Relaxed structures from a DFT study of one H2O molecule in amorphous Al2O3

They can include metastable forms, forms that only their symmetry keeps from distorting, and reference structures, such as a clean host or a free molecule. Many lattices were held, and may come from another functional. Learned potentials proposed many of the starting structures, and made any amorphous part.

A cell of the film with one added H2O (44 Al, 2 H and 67 O atoms), relaxed in r2SCAN+rVV10:
113
Lattice="10.4533 0.2593 -0.0187 0.2616 10.7563 0.1645 -0.0175 0.165 10.5289" pbc="T T T"
Al 1.973 8.207 0.275
O 1.6 9.914 0.394
O 0.422 1.438 0.555
O 4.896 3.902 0.638
Al 0.274 5.64 0.721
O 6.411 7.215 0.717
Al 2.062 0.698 1.021
O 0.605 3.976 0.97
Al 7.467 5.795 1.007
Al 8.285 9.591 1.14
O 9.043 0.292 1.199
O 1.538 6.787 1.242
Al 7.106 1.664 1.417
Al 4.842 7.635 1.448
O 2.834 2.361 1.522
O 9.134 6.253 1.479
O 6.971 10.727 1.858
O 8.416 2.74 2.06
Al 9.772 1.607 2.201
Al 1.603 3.338 2.249
Al 4.972 4.664 2.267
O 4.111 6.25 2.27
O 6.762 4.953 2.388
O 4.765 8.995 2.571
O 8.597 8.682 2.68
O 6.054 2.326 2.759
O 2.108 10.831 2.844
Al 2.308 6.455 2.918
O 0.562 2.24 3.144
Al 9.32 7.071 3.059
Al 5.884 10.283 3.099
O 2.112 4.688 3.161
Al 7.352 3.484 3.309
O 4.291 0.472 3.477
O 0.54 6.782 3.559
Al 3.343 9.762 3.607
O 9.255 0.704 3.709
O 2.502 8.16 3.678
O 4.777 4.065 3.922
Al 4.61 2.19 4.041
Al 8.684 9.924 4.015
H 10.48 3.634 4.167
O 8.748 5.971 4.247
Al 1.628 1.095 4.282
O 6.977 10.135 4.443
O 2.797 2.456 4.492
H 10.023 5.103 4.646
Al 0.964 8.056 4.673
O 8.111 2.968 4.833
O 0.201 4.071 4.884
Al 2.136 4.1 5.008
O 9.809 8.991 5.039
O 3.038 5.599 5.249
O 2.677 10.316 5.215
Al 9.112 1.514 5.359
O 5.551 1.804 5.532
Al 4.879 5.084 5.459
O 0.445 1.39 5.617
O 6.66 4.947 5.611
Al 7.91 6.186 5.72
O 4.944 6.915 5.956
O 7.547 7.835 6.015
Al 6.573 10.994 6.107
O 1.544 7.602 6.232
O 8.447 10.88 6.209
Al 3.192 6.9 6.433
O 5.256 9.764 6.352
Al 7.779 3.786 6.464
Al 8.747 9.107 6.633
O 4.365 3.885 6.691
O 1.741 3.742 6.815
Al 5.94 8.172 6.812
Al 3.559 10.236 6.766
Al 0.457 2.524 6.986
O 9.097 2.576 7.019
O 8.662 5.311 7.093
O 3.6 1.132 7.339
Al 5.063 2.281 7.289
O 3.385 8.463 7.497
O 6.263 0.95 7.732
Al 1.416 8.689 7.654
O 10.068 8.839 7.727
O 1.967 10.331 7.842
O 7.385 9.25 7.879
O 6.928 3.407 7.993
Al 3.09 4.217 7.973
O 3.272 5.998 8.073
O 5.566 7.584 8.527
Al 2.353 0.92 8.565
O 0.891 1.893 8.573
Al 8.321 2.441 8.777
O 4.588 3.104 8.944
Al 8.775 5.431 8.912
Al 3.849 7.452 8.9
Al 7.505 10.692 8.886
O 8.834 0.728 9.057
O 8.308 7.197 9.158
O 1.436 7.907 9.232
O 9.43 3.744 9.311
Al 9.964 7.934 9.256
O 10.36 6.167 9.539
Al 6.897 8.113 9.509
O 2.272 3.784 9.56
Al 6.111 3.741 9.703
Al 0.606 3.107 9.966
O 7.291 5.059 10.037
O 3.129 1.131 10.127
O 7.024 2.281 10.245
O 7.119 9.685 10.284
Al 3.588 2.937 10.467
Al 10.337 10.929 10.483
O 3.73 8.087 10.575
O 9.702 9.151 10.561

A cell of the film with one added H2O (44 Al, 2 H and 67 O atoms), relaxed in r2SCAN+rVV10:
113
Lattice="10.4533 0.2593 -0.0187 0.2616 10.7563 0.1645 -0.0175 0.165 10.5289" pbc="T T T"
Al 1.972 8.171 0.342
O 1.645 9.905 0.408
O 0.422 1.441 0.494
O 4.819 3.979 0.493
Al 0.288 5.63 0.682
O 6.367 7.202 0.735
Al 2.058 0.739 1.017
O 0.558 3.972 1.007
Al 7.398 5.782 0.962
Al 8.299 9.67 1.135
O 9.157 0.253 1.289
O 1.506 6.747 1.328
O 9.103 6.229 1.379
Al 6.908 1.874 1.504
O 2.766 2.461 1.498
Al 4.789 7.466 1.514
O 7.03 10.856 1.939
O 8.306 2.822 2.193
Al 9.661 1.647 2.272
Al 1.498 3.326 2.329
Al 4.999 4.345 2.273
O 6.698 4.946 2.34
O 4.073 6.054 2.307
O 5.607 2.51 2.513
O 8.578 8.664 2.648
O 4.827 8.879 2.589
O 2.213 10.83 2.826
Al 9.295 7.037 2.948
Al 2.359 6.341 3.085
Al 5.961 10.153 3.106
O 0.545 2.144 3.15
O 1.919 4.595 3.399
O 4.398 0.343 3.541
Al 7.84 4.114 3.487
O 2.497 8.151 3.598
Al 3.399 9.728 3.592
O 0.463 6.806 3.651
O 9.174 0.738 3.753
O 8.557 5.774 3.922
Al 4.642 2.088 4.014
O 4.569 4.06 4.025
Al 8.711 9.919 3.965
Al 1.606 1.052 4.261
O 2.877 2.282 4.495
O 7.032 10.039 4.482
Al 1.018 8.176 4.651
O 8.273 3.068 4.873
H 0.208 5.922 4.937
Al 2.755 4.01 5
O 9.868 9.091 5.024
O 3.098 5.802 5.098
O 2.657 10.242 5.201
Al 9.111 1.528 5.38
Al 5.011 5.205 5.405
O 5.634 1.806 5.514
O 6.774 4.933 5.453
O 0.445 1.374 5.622
Al 8.269 6.103 5.695
O 10.185 5.996 5.775
O 5.047 6.931 6.006
O 7.723 7.733 5.997
Al 6.589 10.955 6.125
O 1.623 7.708 6.203
O 8.45 10.912 6.285
H 0.325 5.311 6.439
Al 3.261 6.984 6.407
O 5.284 9.713 6.353
Al 7.734 3.746 6.495
O 4.197 3.922 6.497
O 1.637 3.844 6.628
Al 8.81 9.112 6.599
Al 6.099 8.148 6.838
Al 3.578 10.21 6.753
Al 0.463 2.507 6.957
O 9.094 2.582 7.083
O 3.594 1.141 7.279
Al 5.07 2.274 7.261
O 8.454 5.229 7.255
O 3.412 8.482 7.552
Al 1.444 8.692 7.692
O 10.094 8.824 7.73
O 6.195 0.88 7.76
O 7.413 9.207 7.84
O 6.783 3.303 7.936
Al 3.019 4.255 7.926
O 1.974 10.342 7.851
O 3.275 6.017 8.009
Al 2.372 0.937 8.543
O 0.941 1.958 8.532
O 5.591 7.572 8.549
Al 8.266 2.441 8.839
O 4.461 3.192 8.811
Al 3.874 7.434 8.918
Al 7.515 10.651 8.861
Al 8.728 5.439 8.987
O 8.795 0.739 9.126
O 8.303 7.216 9.258
O 1.432 7.904 9.277
Al 9.961 7.948 9.272
O 9.366 3.739 9.388
O 2.181 3.882 9.515
O 10.364 6.155 9.496
Al 6.008 3.769 9.648
Al 6.865 8.094 9.603
Al 0.568 3.116 9.974
O 7.204 5.067 9.985
O 3.119 1.21 10.11
O 6.953 2.362 10.283
O 7.107 9.701 10.303
Al 3.496 3.025 10.424
Al 10.377 10.94 10.524
O 3.716 7.986 10.619
O 9.706 9.18 10.56

A cell of the film (44 Al and 66 O atoms), relaxed in r2SCAN+rVV10:
110
Lattice="10.4533 0.2593 -0.0187 0.2616 10.7563 0.1645 -0.0175 0.165 10.5289" pbc="T T T"
Al 1.955 8.183 0.324
O 1.637 9.918 0.371
O 0.43 1.438 0.51
O 4.884 3.881 0.596
Al 0.265 5.641 0.725
O 6.38 7.193 0.728
Al 2.074 0.727 1.012
O 0.592 3.979 0.991
Al 7.446 5.784 0.993
O 9.113 0.253 1.226
Al 8.326 9.593 1.154
O 1.521 6.759 1.308
Al 7.055 1.717 1.434
O 9.114 6.244 1.447
O 2.797 2.433 1.499
Al 4.802 7.54 1.483
O 7.012 10.759 1.902
O 8.424 2.74 2.036
Al 9.763 1.591 2.218
Al 1.527 3.323 2.313
Al 4.963 4.559 2.268
O 4.064 6.143 2.288
O 6.72 4.941 2.357
O 4.8 8.902 2.609
O 8.605 8.659 2.681
O 6.058 2.444 2.778
O 2.182 10.807 2.813
O 0.579 2.146 3.146
Al 2.286 6.375 3.059
Al 9.292 7.011 3.058
Al 5.939 10.178 3.112
Al 7.475 3.583 3.307
O 1.983 4.599 3.353
O 4.374 0.414 3.455
O 0.489 6.756 3.625
Al 3.371 9.727 3.602
O 9.214 0.701 3.716
O 2.48 8.145 3.684
Al 4.676 2.117 4.027
O 4.633 4.059 3.959
Al 8.698 9.9 4.005
O 8.526 5.919 4.111
Al 1.628 1.066 4.258
O 2.893 2.309 4.487
O 7.006 10.082 4.484
Al 0.947 8.053 4.689
O 8.157 3 4.835
Al 2.648 4.007 5.02
O 3.107 5.752 5.132
O 9.817 9.022 5.068
O 2.691 10.296 5.202
Al 9.12 1.523 5.344
Al 4.926 5.198 5.432
O 5.596 1.811 5.543
O 0.451 1.383 5.604
O 6.648 4.932 5.641
Al 7.935 6.175 5.684
O 4.998 6.971 5.988
O 7.601 7.816 6.063
Al 6.595 10.989 6.144
O 1.549 7.632 6.249
O 8.454 10.916 6.256
Al 3.218 6.978 6.404
O 5.263 9.78 6.371
Al 7.798 3.784 6.461
O 4.178 3.891 6.511
O 1.647 3.815 6.622
Al 8.764 9.13 6.648
Al 3.56 10.248 6.758
Al 0.469 2.517 6.947
Al 5.999 8.209 6.863
O 9.112 2.588 7.025
O 8.675 5.305 7.077
O 3.581 1.161 7.314
Al 5.04 2.294 7.261
O 3.387 8.496 7.509
Al 1.421 8.702 7.678
O 6.226 0.957 7.772
O 10.075 8.861 7.756
O 1.958 10.351 7.845
Al 2.999 4.264 7.913
O 7.371 9.274 7.879
O 6.904 3.398 7.966
O 3.274 6.021 8.013
O 0.924 1.954 8.536
Al 2.351 0.936 8.557
O 5.546 7.612 8.561
Al 8.309 2.443 8.779
O 4.533 3.212 8.844
Al 8.766 5.442 8.901
Al 3.816 7.465 8.91
Al 7.49 10.699 8.912
O 8.823 0.736 9.083
O 8.297 7.21 9.162
O 1.464 7.893 9.25
O 9.402 3.75 9.325
Al 9.964 7.931 9.262
O 2.22 3.85 9.512
O 10.355 6.166 9.536
Al 6.875 8.098 9.566
Al 6.082 3.755 9.667
Al 0.582 3.125 9.97
O 7.262 5.069 10.007
O 3.137 1.193 10.108
O 6.98 2.294 10.245
O 7.14 9.678 10.315
Al 3.539 2.999 10.425
Al 10.365 10.928 10.485
O 3.71 8.039 10.611
O 9.734 9.142 10.569

A cell of the film with one added H2O (44 Al, 2 H and 67 O atoms), relaxed in r2SCAN+rVV10:
113
Lattice="10.6139 0.2019 -0.0812 0.2051 10.4397 0.0817 -0.0817 0.0798 10.5084" pbc="T T T"
Al 2.676 0.421 -0.011
O 9.334 0.855 0.026
O 2.827 6.142 0.116
O 5.542 1.633 0.293
Al 6.607 8.221 0.253
O 0.63 4.588 0.35
O 4.885 7.876 0.365
Al 5.01 3.405 0.544
O 8.525 5.178 0.682
Al 1.153 6.346 0.691
Al 9.065 7.175 0.708
Al 0.096 1.535 0.856
O 1.86 2.103 0.93
Al 0.571 8.978 0.984
O 6.834 9.885 0.955
O 5.41 5.196 1.121
Al 4.192 6.493 1.189
Al 8.556 10.373 1.243
O 9.463 8.901 1.327
O 3.535 0.121 1.621
Al 5.3 0.483 1.626
O 9.821 3.022 1.582
O 7.362 7.266 1.712
O 1.682 7.83 1.689
O 0.709 0.072 1.831
Al 7.06 5.22 1.778
O 10.34 6.463 1.794
Al 10.413 4.709 2.03
O 4.302 3.059 2.28
O 6.985 3.406 2.296
Al 2.539 2.907 2.435
O 8.486 0.918 2.58
Al 2.207 0.077 2.815
Al 8.584 2.747 2.826
O 1.354 4.102 2.901
O 3.687 6.612 2.907
O 5.96 0.981 3.207
Al 2.171 7.516 3.285
Al 5.681 2.737 3.383
O 9.404 4.423 3.54
O 6.967 5.633 3.545
Al 7.229 7.469 3.513
O 2.344 1.616 3.634
O 2.508 9.14 3.924
O 5.611 7.943 4.103
Al 7.682 0.568 4.178
O 1.334 6.335 4.219
O 7.664 9.162 4.199
O 8.151 2.321 4.516
Al 4.388 6.782 4.524
Al 8.346 5.308 4.611
Al 1.085 4.561 4.684
O 8.616 7.013 4.717
O 5.327 2.821 5.129
O 2.647 3.857 5.139
Al 1.986 2.055 5.35
O 0.36 2.833 5.353
Al 9.065 8.581 5.355
Al 6.074 9.125 5.402
O 4.627 10.181 5.397
O 9.344 10.471 5.425
O 4.905 5.502 5.546
O 3.106 7.535 5.635
O 0.244 8.368 5.604
O 1.576 0.296 5.782
Al 9.298 2.831 5.758
Al 3.088 9.388 5.754
O 6.728 0.377 5.851
Al 1.33 7.005 5.902
Al 5.116 1.256 6.046
Al 4.138 3.887 6.04
O 8.462 4.398 6.145
O 0.499 5.406 6.204
Al 0.29 10.024 6.296
O 3.375 1.949 6.492
O 5.872 7.914 6.7
O 8.315 8.759 7.005
O 9.141 1.793 7.149
Al 8.376 10.614 7.137
Al 5.23 6.223 7.186
O 3.282 9.484 7.62
O 4.417 4.539 7.696
O 5.152 1.193 7.833
Al 8.175 4.853 7.822
O 6.927 6.046 7.843
O 1.23 7.236 7.784
Al 0.563 5.58 7.921
O 10.49 10.013 7.888
Al 3.389 0.829 7.985
Al 7.212 7.878 8.087
O 1.792 4.554 8.539
O 4.158 6.855 8.504
O 9.644 5.46 8.575
O 7.564 0.664 8.693
H 5.361 3.939 8.701
Al 0.782 8.608 8.845
Al 8.992 1.817 8.953
O 8.217 3.488 9.017
Al 4.306 8.602 9.005
O 6.098 9.03 8.997
O 2.301 1.626 9.086
Al 3.348 5.285 9.098
Al 5.852 0.511 9.31
H 6.851 3.577 9.405
O 10.526 2.781 9.601
O 5.899 3.872 9.558
O 4.223 10.318 9.71
Al 1.741 3.214 9.799
O 7.912 7.669 9.804
Al 9.549 4.34 10.043
O 1.575 9.642 10.132
O 3.426 3.829 10.217
O 0.092 7.572 10.163

A cell of the film with one added H2O (44 Al, 2 H and 67 O atoms), relaxed in r2SCAN+rVV10:
113
Lattice="10.6139 0.2019 -0.0812 0.2051 10.4397 0.0817 -0.0817 0.0798 10.5084" pbc="T T T"
Al 2.67 0.395 -0.011
O 9.379 0.832 0.036
O 2.843 6.08 0.129
O 5.578 1.761 0.244
Al 6.627 8.223 0.24
O 0.6 4.616 0.35
O 4.909 7.856 0.361
Al 4.933 3.401 0.631
Al 1.165 6.343 0.692
Al 9.094 7.193 0.736
O 8.6 5.224 0.781
Al 0.12 1.565 0.851
O 1.887 2.164 0.934
O 5.5 5.134 0.93
O 6.835 9.954 0.852
Al 0.59 8.979 0.97
Al 4.23 6.457 1.148
Al 8.576 10.389 1.246
O 9.482 8.919 1.355
O 3.568 0.165 1.606
Al 5.322 0.545 1.568
O 9.831 3.017 1.607
O 7.355 7.307 1.713
O 1.736 7.844 1.656
O 0.783 0.083 1.784
Al 7.096 5.203 1.783
O 10.391 6.515 1.836
Al 10.363 4.747 2.017
O 4.268 3.12 2.307
O 6.985 3.412 2.317
Al 2.497 2.922 2.478
O 8.488 0.921 2.592
Al 2.254 0.067 2.812
Al 8.598 2.756 2.85
O 1.308 4.113 2.9
O 3.738 6.574 2.873
O 5.957 0.994 3.161
Al 2.202 7.495 3.253
Al 5.68 2.736 3.379
O 9.384 4.444 3.548
O 6.952 5.651 3.529
Al 7.23 7.486 3.511
O 2.343 1.603 3.641
O 2.555 9.116 3.905
O 5.613 7.971 4.091
Al 7.706 0.58 4.201
O 1.394 6.329 4.223
O 7.674 9.181 4.208
O 8.157 2.329 4.535
Al 4.41 6.792 4.508
Al 8.325 5.315 4.642
Al 1.058 4.555 4.673
O 8.604 7.024 4.702
O 5.263 2.803 5.079
O 2.63 3.84 5.1
Al 1.982 2.046 5.36
O 0.352 2.809 5.364
Al 9.067 8.576 5.363
Al 6.093 9.14 5.403
O 4.64 10.189 5.394
O 9.36 10.485 5.448
O 4.929 5.508 5.522
O 0.252 8.355 5.58
O 3.132 7.528 5.657
O 1.601 0.273 5.775
Al 9.285 2.87 5.797
Al 3.115 9.376 5.756
O 6.742 0.395 5.858
Al 1.339 6.987 5.908
Al 5.117 1.262 6.039
Al 4.122 3.917 5.98
O 8.485 4.438 6.165
O 0.493 5.396 6.182
Al 0.314 10 6.276
O 3.374 1.952 6.51
O 5.887 7.915 6.681
O 8.322 8.753 7.011
O 9.091 1.855 7.209
Al 5.198 6.27 7.175
Al 8.427 10.615 7.164
O 6.449 3.446 7.537
O 3.303 9.49 7.628
O 4.323 4.596 7.652
O 5.16 1.138 7.839
H 5.532 3.853 7.805
O 1.16 7.201 7.783
H 6.486 2.563 7.943
Al 7.909 4.612 7.898
Al 0.442 5.531 7.907
O 6.85 6.039 7.921
O 10.48 10.012 7.864
Al 3.393 0.825 7.986
Al 7.238 7.831 8.09
O 9.515 5.348 8.527
O 4.107 6.881 8.493
O 1.734 4.566 8.552
O 7.562 0.66 8.706
Al 0.75 8.589 8.832
Al 8.952 1.863 9.029
Al 3.312 5.294 9.049
Al 4.305 8.602 9.005
O 6.104 8.992 8.984
O 2.308 1.602 9.098
Al 5.875 0.438 9.314
O 8.147 3.443 9.318
O 10.554 2.779 9.613
O 4.257 10.314 9.744
Al 1.743 3.204 9.776
O 7.946 7.681 9.819
Al 9.524 4.342 10.048
O 3.517 3.805 10.097
O 1.595 9.607 10.096
O 0.085 7.572 10.177

A cell of the film with one added H2O (44 Al, 2 H and 67 O atoms), relaxed in r2SCAN+rVV10:
113
Lattice="10.3617 -0.0377 0.2703 -0.0327 10.7038 -0.0019 0.276 0.0016 10.5799" pbc="T T T"
O 5.408 0.577 0.54
Al 4.7 2.22 0.53
Al 5.455 4.898 0.508
O 2.256 9.898 0.486
O 3.88 3.968 0.649
Al 1.825 7.721 0.672
Al 4.376 7.745 0.769
O 9.701 9.895 0.815
O 9.478 5.399 0.907
Al 7.829 6.095 0.968
H 7.954 9.852 1.15
O 1.904 6.06 1.38
O 5.047 6.358 1.506
Al 2.243 4.358 1.622
O 0.288 7.803 1.646
O 6.803 4.603 1.694
O 7.156 9.685 1.7
O 10.233 1.479 1.829
O 7.424 1.659 1.961
Al 0.195 6.006 2.044
O 3.163 8.288 2.035
H 7.2 8.719 1.994
O 2.616 1.474 2.149
Al 2.819 10.171 2.144
Al 6.109 0.416 2.261
O 5.202 2.407 2.28
O 7.466 7.148 2.396
Al 10.155 9.314 2.511
O 0.651 4.347 2.639
Al 1.04 1.302 2.849
Al 6.792 3.245 2.834
O 4.416 10.574 2.785
Al 8.865 1.759 2.886
O 1.168 10.235 2.929
Al 3.742 2.261 3.242
O 3.033 3.887 3.218
Al 5.851 6.586 3.203
O 8.565 3.374 3.458
O 5.275 8.253 3.658
O 9.002 8.907 3.747
Al 3.513 7.704 3.791
O 6.542 0.037 4.047
O 4.341 6.079 3.982
O 9.714 6.212 3.977
Al 8.212 7.327 4.122
O 9.09 0.64 4.194
O 0.541 2.207 4.298
O 2.079 6.753 4.32
Al 10.095 3.846 4.39
Al 4.969 9.885 4.384
Al 2.976 5.116 4.495
O 7.049 5.983 4.489
O 6.183 3.395 4.57
O 3.209 9.279 4.68
O 3.979 1.717 4.834
Al 7.959 10.014 4.809
Al 0.522 6.493 5.02
O 7.339 8.392 5.404
Al 7.203 4.567 5.456
O 1.074 4.798 5.5
Al 10.008 0.901 5.742
Al 4.822 2.958 5.691
O 8.893 4.085 5.881
O 0.776 10.335 5.91
O 3.76 4.412 5.959
Al 2.531 9.953 6.129
O 5.159 9.878 6.258
O 10.162 7.424 6.459
O 8.535 10.667 6.48
Al 6.119 8.359 6.683
O 6.217 4.693 6.917
Al 0.293 8.909 6.93
O 2.956 0.696 7.08
O 10.372 2.028 7.161
O 5.269 2.217 7.236
O 4.975 7.173 7.214
Al 1.569 4.686 7.25
Al 4.494 5.505 7.262
O 2.069 8.721 7.339
Al 4.868 0.477 7.476
Al 9.332 3.464 7.477
Al 1.572 1.652 7.671
O 2.633 5.975 7.747
O 2.262 3.234 7.984
O 7.209 8.56 8.109
O 7.849 3.007 8.247
Al 8.129 10.248 8.186
Al 6.085 3.483 8.254
O 6.483 0.258 8.433
O 10.371 4.533 8.494
Al 2.563 7.538 8.564
O 9.705 9.326 8.586
O 4.588 4.452 8.757
O 4.131 10.221 8.907
O 1.213 0.878 9.259
Al 3.197 3.574 9.53
Al 7.082 7.542 9.522
O 8.577 0.58 9.71
O 1.134 7.742 9.666
Al 2.837 0.302 9.777
Al 7.904 2.212 9.846
Al 5.65 10.181 9.792
O 3.656 1.882 9.939
O 6.299 3.022 10.127
O 6.875 5.857 10.054
O 3.517 7.456 10.063
Al 9.988 8.558 10.17
Al 10.44 4.213 10.336
O 9.505 2.731 10.406
O 5.908 8.561 10.426
O 1.746 3.919 10.535
O 8.571 7.588 10.453
Al 10.136 0.927 10.674

A cell of the film with one added H2O (44 Al, 2 H and 67 O atoms), relaxed in r2SCAN+rVV10:
113
Lattice="10.3617 -0.0377 0.2703 -0.0327 10.7038 -0.0019 0.276 0.0016 10.5799" pbc="T T T"
Al 4.909 2.079 0.467
Al 5.381 4.985 0.512
O 2.319 10.063 0.53
O 5.196 0.282 0.598
O 3.979 3.854 0.66
O 9.822 9.782 0.749
Al 1.907 7.479 0.804
Al 7.864 6.044 0.907
Al 4.648 7.92 0.895
O 9.5 5.289 1.03
O 1.95 5.853 1.542
O 6.781 4.606 1.597
O 4.965 6.343 1.566
O 7.492 0.498 1.703
O 10.105 1.358 1.831
Al 2.268 4.067 1.765
O 0.363 7.711 1.758
O 2.405 2.126 2.147
Al 0.216 5.897 2.129
O 5.392 2.363 2.227
O 2.966 8.288 2.214
Al 2.725 10.067 2.167
Al 5.937 10.477 2.212
O 7.603 7.091 2.323
O 5.495 8.709 2.319
Al 10.146 9.276 2.45
Al 8.562 1.339 2.692
Al 0.955 1.409 2.794
O 0.603 4.209 2.759
O 4.096 0.242 2.904
Al 6.638 3.461 2.882
O 1.137 10.335 2.922
Al 5.923 6.957 3
Al 3.863 2.226 3.155
O 8.328 3.027 3.155
O 3.402 4.041 3.304
O 8.987 8.921 3.73
Al 3.161 7.877 3.926
O 9.721 6.164 4.017
Al 8.262 7.297 4.012
O 6.328 10.628 4.021
O 4.499 6.758 4.109
Al 9.758 3.545 4.154
O 8.914 0.652 4.255
O 0.425 2.144 4.318
Al 3.438 5.351 4.426
O 7.011 6.018 4.366
O 2.085 6.579 4.533
O 6.074 3.567 4.582
Al 4.685 10.678 4.635
O 3.257 9.407 4.798
Al 7.862 9.969 4.777
O 4.133 1.728 4.851
Al 0.451 6.277 5.14
O 7.1 8.368 5.226
Al 7.115 4.72 5.478
O 8.741 3.982 5.624
Al 9.953 0.869 5.749
Al 4.811 3.09 5.759
O 0.796 10.344 5.946
O 3.815 4.588 5.966
O 0.64 4.8 6.093
Al 2.532 10.01 6.305
O 5.1 10.1 6.33
O 10.114 7.48 6.364
O 8.53 10.541 6.458
Al 5.992 8.479 6.624
O 6.172 4.814 6.944
Al 0.307 8.91 6.916
O 2.957 0.818 7.125
O 10.369 2.058 7.149
O 5.312 2.328 7.254
Al 9.518 3.67 7.253
H 8.951 6.907 7.31
O 4.863 7.307 7.267
Al 4.487 5.597 7.392
O 2.068 8.714 7.404
Al 4.874 0.625 7.632
Al 1.53 4.823 7.607
Al 1.539 1.753 7.726
O 8.371 6.343 7.916
O 2.707 6.04 7.957
O 7.155 8.637 7.969
O 7.994 3.195 8.101
O 2.295 3.31 8.071
Al 8.136 10.175 8.152
Al 6.193 3.581 8.284
H 9.02 5.82 8.445
O 6.495 0.332 8.502
O 9.698 9.154 8.574
Al 2.732 7.656 8.707
O 4.658 4.494 8.845
O 10.325 4.57 8.758
O 4.118 10.14 8.87
O 1.25 0.898 9.272
Al 7.279 7.37 9.252
O 8.744 0.553 9.466
Al 8.05 2.159 9.549
Al 3.281 3.55 9.627
Al 5.681 10.04 9.728
Al 2.889 0.339 9.768
O 3.822 1.848 9.838
O 1.258 7.675 9.772
O 6.436 2.793 9.986
O 6.85 5.797 10.032
O 6.115 8.442 10.245
Al 10.059 8.446 10.173
O 3.637 7.565 10.274
O 8.687 7.407 10.356
O 9.475 2.621 10.47
Al 10.443 4.065 10.51
O 1.782 3.805 10.617
Al 10.111 0.8 10.663

A cell of the film (44 Al and 66 O atoms), relaxed in r2SCAN+rVV10:
110
Lattice="10.3617 -0.0377 0.2703 -0.0327 10.7038 -0.0019 0.276 0.0016 10.5799" pbc="T T T"
Al 4.713 2.219 0.512
Al 5.415 4.94 0.506
O 2.282 9.916 0.477
O 5.415 0.54 0.612
O 3.893 3.942 0.648
Al 1.843 7.715 0.678
Al 4.407 7.793 0.819
O 9.746 9.889 0.79
O 9.487 5.365 0.898
Al 7.842 6.074 0.957
O 1.911 6.049 1.358
O 5 6.354 1.526
Al 2.238 4.348 1.614
O 6.769 4.565 1.647
O 0.299 7.791 1.646
O 10.192 1.473 1.826
O 7.384 1.649 2.001
Al 0.196 5.999 2.029
O 3.141 8.308 2.048
O 2.567 1.515 2.14
Al 2.773 10.183 2.143
O 5.166 2.386 2.309
Al 5.936 0.63 2.358
O 7.476 7.041 2.393
Al 10.121 9.306 2.46
O 0.652 4.338 2.625
Al 0.999 1.303 2.84
Al 6.799 3.279 2.841
Al 8.839 1.753 2.89
O 1.132 10.235 2.92
O 4.319 10.632 2.871
O 3.041 3.924 3.212
Al 5.856 6.584 3.192
Al 3.672 2.281 3.264
O 8.56 3.383 3.44
O 5.258 8.25 3.582
O 8.965 8.912 3.692
Al 3.504 7.691 3.785
O 6.524 10.644 3.912
O 4.35 6.09 4.018
O 9.711 6.196 3.968
Al 8.198 7.314 4.062
O 9.06 0.653 4.214
O 0.522 2.209 4.292
O 2.062 6.747 4.287
Al 10.086 3.855 4.371
Al 4.975 9.826 4.375
Al 2.969 5.131 4.503
O 7.032 5.989 4.513
O 6.187 3.395 4.572
O 3.233 9.229 4.734
Al 7.965 9.989 4.786
O 3.941 1.774 4.859
Al 0.515 6.491 5.008
O 7.334 8.385 5.39
Al 7.205 4.576 5.465
O 1.089 4.806 5.501
Al 9.998 0.898 5.748
Al 4.818 2.992 5.705
O 8.9 4.094 5.866
O 0.78 10.339 5.922
O 3.745 4.435 5.981
Al 2.529 9.945 6.144
O 5.227 9.907 6.236
O 10.171 7.429 6.448
O 8.525 10.648 6.475
Al 6.137 8.36 6.69
O 6.203 4.688 6.915
Al 0.301 8.9 6.939
O 2.976 0.676 7.104
O 10.377 2.026 7.156
O 5.275 2.219 7.231
Al 1.604 4.689 7.246
O 4.974 7.19 7.213
Al 4.501 5.52 7.279
O 2.075 8.72 7.357
Al 4.895 0.477 7.481
Al 9.357 3.48 7.46
Al 1.577 1.645 7.665
O 2.653 5.979 7.779
O 2.28 3.223 7.975
O 7.177 8.582 8.148
O 7.866 3.031 8.216
Al 8.138 10.244 8.19
Al 6.092 3.476 8.254
O 6.499 0.294 8.459
O 10.399 4.531 8.484
Al 2.595 7.549 8.584
O 9.701 9.304 8.584
O 4.602 4.452 8.773
O 4.175 10.194 8.912
O 1.223 0.871 9.249
Al 3.207 3.555 9.522
Al 7.099 7.57 9.573
Al 2.852 0.285 9.743
O 8.599 0.574 9.682
O 1.164 7.748 9.675
Al 7.929 2.2 9.789
Al 5.686 10.19 9.815
O 3.684 1.859 9.922
O 6.312 2.954 10.091
O 6.84 5.882 10.06
O 3.571 7.499 10.081
Al 9.998 8.552 10.179
Al 10.454 4.193 10.324
O 9.513 2.717 10.385
O 8.615 7.535 10.431
O 1.759 3.894 10.528
O 5.999 8.621 10.556
Al 10.134 0.894 10.669
